Relaxed surfaces of TlCu2Te2 (I4/mmm)

Miller indices refer to the conventional cell with roughly a = 4.0 Å, c = 14.1 Å. A slab's termination, or an adsorbate's site, needn't be the most stable one. Unless it was free, the lattice is the bulk crystal's, which may come from another functional.

A (001) slab (8 Cu, 8 Te and 4 Tl atoms), relaxed in r2SCAN+rVV10:
20
Lattice="5.621 0 0 0 5.621 0 0 0 29.7545" pbc="T T F"
Tl 0 0 7.624
Te 2.81 0 9.353
Te 0 2.81 9.353
Cu 1.418 1.418 11.035
Cu 4.203 1.418 11.035
Cu 1.418 4.203 11.035
Cu 4.203 4.203 11.035
Te 0 0 12.697
Te 2.81 2.81 12.752
Tl 2.81 0 14.877
Tl 0 2.81 14.877
Te 0 0 17.003
Te 2.81 2.81 17.058
Cu 1.393 1.393 18.719
Cu 4.228 1.393 18.719
Cu 1.393 4.228 18.719
Cu 4.228 4.228 18.719
Te 2.81 0 20.401
Te 0 2.81 20.401
Tl 2.81 2.81 22.131

A (105) slab (24 Cu, 24 Te and 12 Tl atoms), relaxed in r2SCAN+rVV10:
60
Lattice="7.9492 0 0 -1.9873 12.5569 0 0 0 28.9805" pbc="T T F"
Tl 0.001 0.384 7.529
Te 2.038 2.938 7.558
Te 5.901 2.931 7.559
Cu 5.976 5.245 8.551
Cu 1.965 5.251 8.56
Cu -0.004 3.757 8.951
Cu 3.97 3.823 9.044
Te -0.008 6.706 8.994
Te 3.974 6.668 9.009
Tl 1.986 9.424 9.802
Tl 5.961 9.455 9.843
Cu 1.985 2.358 10.108
Cu 5.957 2.358 10.111
Te 0.038 12.244 10.106
Te 3.938 12.247 10.107
Cu 0.002 0.661 11.424
Cu 3.975 0.698 11.468
Te -0.002 3.251 11.554
Te 3.97 3.266 11.6
Tl 1.971 6.143 11.763
Tl 5.97 6.143 11.761
Te 0.001 9.125 12.582
Te 3.974 9.126 12.584
Cu -0.003 11.753 12.662
Cu 3.979 11.753 12.662
Cu 1.986 10.202 13.859
Cu 5.964 10.204 13.862
Te 0.001 0.215 14.002
Te 3.976 0.206 14.017
Tl 1.974 3.122 14.492
Tl 5.975 3.121 14.489
Te -0.001 6.028 14.978
Te 3.974 6.037 14.964
Cu -0.002 8.596 15.118
Cu 3.976 8.598 15.122
Cu 1.983 7.047 16.318
Cu 5.965 7.046 16.318
Te 1.987 9.673 16.396
Te 5.961 9.674 16.399
Tl 1.979 0.1 17.219
Tl 5.978 0.1 17.218
Te 0.002 2.991 17.426
Te 3.979 2.977 17.381
Cu 3.974 5.544 17.512
Cu -0.002 5.582 17.557
Cu 1.992 3.885 18.869
Cu 5.965 3.885 18.872
Te 2.023 6.552 18.873
Te 5.924 6.555 18.875
Tl 0.001 9.345 19.137
Tl 3.976 9.376 19.178
Cu 3.979 2.419 19.936
Cu 0.004 2.486 20.03
Te 1.988 12.131 19.971
Te 5.97 12.094 19.986
Cu 1.973 0.997 20.43
Cu 5.985 0.992 20.421
Te 2.048 3.311 21.421
Te 5.911 3.305 21.423
Tl -0.001 5.859 21.451

A (105) slab (12 Cu, 12 Te and 6 Tl atoms), relaxed in r2SCAN+rVV10 with the first 13 atoms held:
30
Lattice="3.9746 0 0 -1.9873 12.5569 0 0 0 28.4904" pbc="T T F"
Cu 0 0.774 11.453
Te 0 3.376 11.57
Tl 1.987 6.266 12.06
Te 0 9.156 12.55
Cu 0 11.759 12.668
Cu 1.987 10.186 13.883
Te 0 0.231 14
Tl 1.987 3.121 14.49
Te 0 6.011 14.98
Cu 0 8.613 15.098
Cu 1.987 7.041 16.313
Te 1.987 9.643 16.43
Tl 0 12.533 16.92
Te 1.987 3.142 7.459
Tl 0 0.534 7.554
Cu 1.987 5.325 8.742
Cu 0 3.829 8.998
Te -0.001 6.757 9.164
Tl 1.986 9.476 9.809
Cu 1.987 2.473 10.082
Te 0 12.324 10.111
Te 0.003 2.984 17.329
Cu 0 5.569 17.531
Cu 1.991 3.926 18.734
Te 1.988 6.535 18.869
Tl 0.003 9.402 19.24
Te 1.992 12.21 19.777
Cu 0.004 2.474 19.931
Cu 1.991 1.07 20.329
Te 1.992 3.445 21.254
